Relaxed structures: Al0.6875Ga0.3125P/In0.0625Al0.9375P on Al0.125Ga0.875P(001)

Each layer is strained to the substrate's lattice, and an alloy is one quasirandom cell.

Bulk Al0.6875Ga0.3125P, strained in its (001) plane (11 Al, 5 Ga and 16 P atoms), relaxed in r2SCAN+rVV10:
32
Lattice="7.6919 0 0 0 7.6919 0 0 0 10.9408" pbc="T T T"
Ga 3.847 -0.001 0.678
Al 7.69 0 0.678
Al 3.848 3.845 0.682
Al 7.69 3.846 0.679
P 1.924 0 2.049
P 1.923 3.846 2.048
P 5.769 3.847 2.05
P 5.768 7.691 2.05
Al 1.925 1.924 3.419
Al 5.767 1.924 3.419
Al 1.925 5.768 3.419
Al 5.767 5.768 3.419
P 0 1.922 4.789
P 3.846 1.922 4.791
P 3.847 5.77 4.789
P 7.691 5.771 4.787
Al 0.001 3.848 6.156
Ga 3.847 3.847 6.16
Al 0 7.691 6.159
Al 3.846 7.69 6.16
P 1.923 0 7.523
P 5.769 0 7.523
P 1.924 3.845 7.525
P 5.769 3.847 7.525
Al 1.924 1.921 8.889
Ga 5.766 1.922 8.89
Ga 1.925 5.77 8.889
Ga 5.767 5.77 8.889
P 0 1.924 10.254
P 3.845 1.924 10.256
P -0.001 5.768 10.254
P 3.846 5.767 10.256

Bulk In0.0625Al0.9375P, strained in its (001) plane (In0.0625Al0.9375P), relaxed in r2SCAN+rVV10:
{"group": "P-4m2", "cell": {"a": 7.692, "c": 11.073}, "sites": [["Al", "1a", 0, 0, 0], ["Al", "1c", 0.5, 0.5, 0.5], ["Al", "1d", 0, 0, 0.5], ["Al", "2g", 0, 0.5, 0.0003], ["Al", "2g", 0, 0.5, 0.5002], ["Al", "8l", 0.2477, 0.2483, 0.7478], ["In", "1b", 0.5, 0.5, 0], ["P", "4j", 0, 0.2486, 0.3771], ["P", "4j", 0, 0.2502, 0.8751], ["P", "4k", 0.2374, 0.5, 0.1329], ["P", "4k", 0.2499, 0.5, 0.6248]]}

A superlattice of the two layers (40 Al, 6 Ga, 2 In and 48 P atoms), relaxed in r2SCAN:
96
Lattice="7.6919 0 0 0 7.6919 0 0 0 33.0207" pbc="T T T"
Al 0 0 0.663
Ga 3.846 0 0.675
Al 0 3.846 0.672
Al 3.846 3.846 0.714
P 1.919 0 2.043
P 5.772 0.001 2.042
P 1.912 3.846 2.057
P 5.779 3.845 2.056
Al 1.921 1.921 3.418
Al 5.771 1.921 3.417
Al 1.921 5.771 3.417
Al 5.77 5.771 3.415
P 0 1.92 4.787
P 3.846 1.921 4.783
P 3.847 5.771 4.781
P 7.69 5.772 4.784
Al 0.001 3.848 6.149
Ga 3.847 3.848 6.152
Al 0 7.69 6.152
Al 3.846 7.69 6.152
P 1.921 0 7.512
P 5.77 0 7.512
P 1.923 3.845 7.518
P 5.77 3.847 7.518
Al 1.921 1.918 8.879
Ga 5.769 1.919 8.88
Ga 1.922 5.772 8.88
Ga 5.769 5.773 8.88
P 3.845 1.914 10.237
P 3.846 5.776 10.238
P 0 1.921 10.25
P 7.691 5.771 10.251
Al 7.69 0 11.62
Al 3.848 3.845 11.58
Al 7.69 3.846 11.613
Ga 3.847 7.691 11.615
P 1.925 0 12.992
P 1.944 3.846 12.955
P 5.748 3.848 12.957
P 5.767 7.691 12.994
Al 1.945 1.939 14.341
Al 5.746 1.94 14.342
Al 1.945 5.752 14.341
Al 5.746 5.753 14.344
P 0 2.022 15.654
P 0.001 5.67 15.655
P 3.846 1.923 15.752
P 3.845 5.769 15.753
In 0 0 17.124
Al 3.846 0 17.133
Al 0 3.846 17.123
Al 3.846 3.846 17.132
P 1.921 3.846 18.51
P 5.772 3.846 18.509
P 2.019 0 18.597
P 5.673 0 18.597
Al 1.936 1.94 19.916
Al 5.756 1.94 19.915
Al 1.936 5.752 19.915
Al 5.756 5.752 19.915
P 0 1.924 21.274
P 3.846 1.934 21.295
P 0 5.768 21.274
P 3.846 5.758 21.295
Al 0 0 22.653
Al 3.846 0 22.656
Al 0 3.846 22.652
Al 3.846 3.846 22.654
P 1.924 0 24.033
P 5.768 0 24.033
P 1.933 3.846 24.013
P 5.759 3.846 24.013
Al 1.94 1.936 25.392
Al 5.752 1.936 25.392
Al 1.94 5.756 25.392
Al 5.752 5.756 25.392
P 0 2.018 26.712
P 0 5.674 26.712
P 3.846 1.921 26.797
P 3.846 5.771 26.797
In 0 0 28.186
Al 3.846 0 28.181
Al 0 3.846 28.176
Al 3.846 3.846 28.175
P 1.925 3.846 29.556
P 5.767 3.846 29.556
P 2.024 0 29.652
P 5.668 0 29.652
Al 1.941 1.943 30.965
Al 5.751 1.943 30.966
Al 1.941 5.749 30.966
Al 5.751 5.749 30.966
P 0 1.927 32.314
P 0 5.765 32.314
P 3.846 1.946 32.352
P 3.846 5.746 32.353
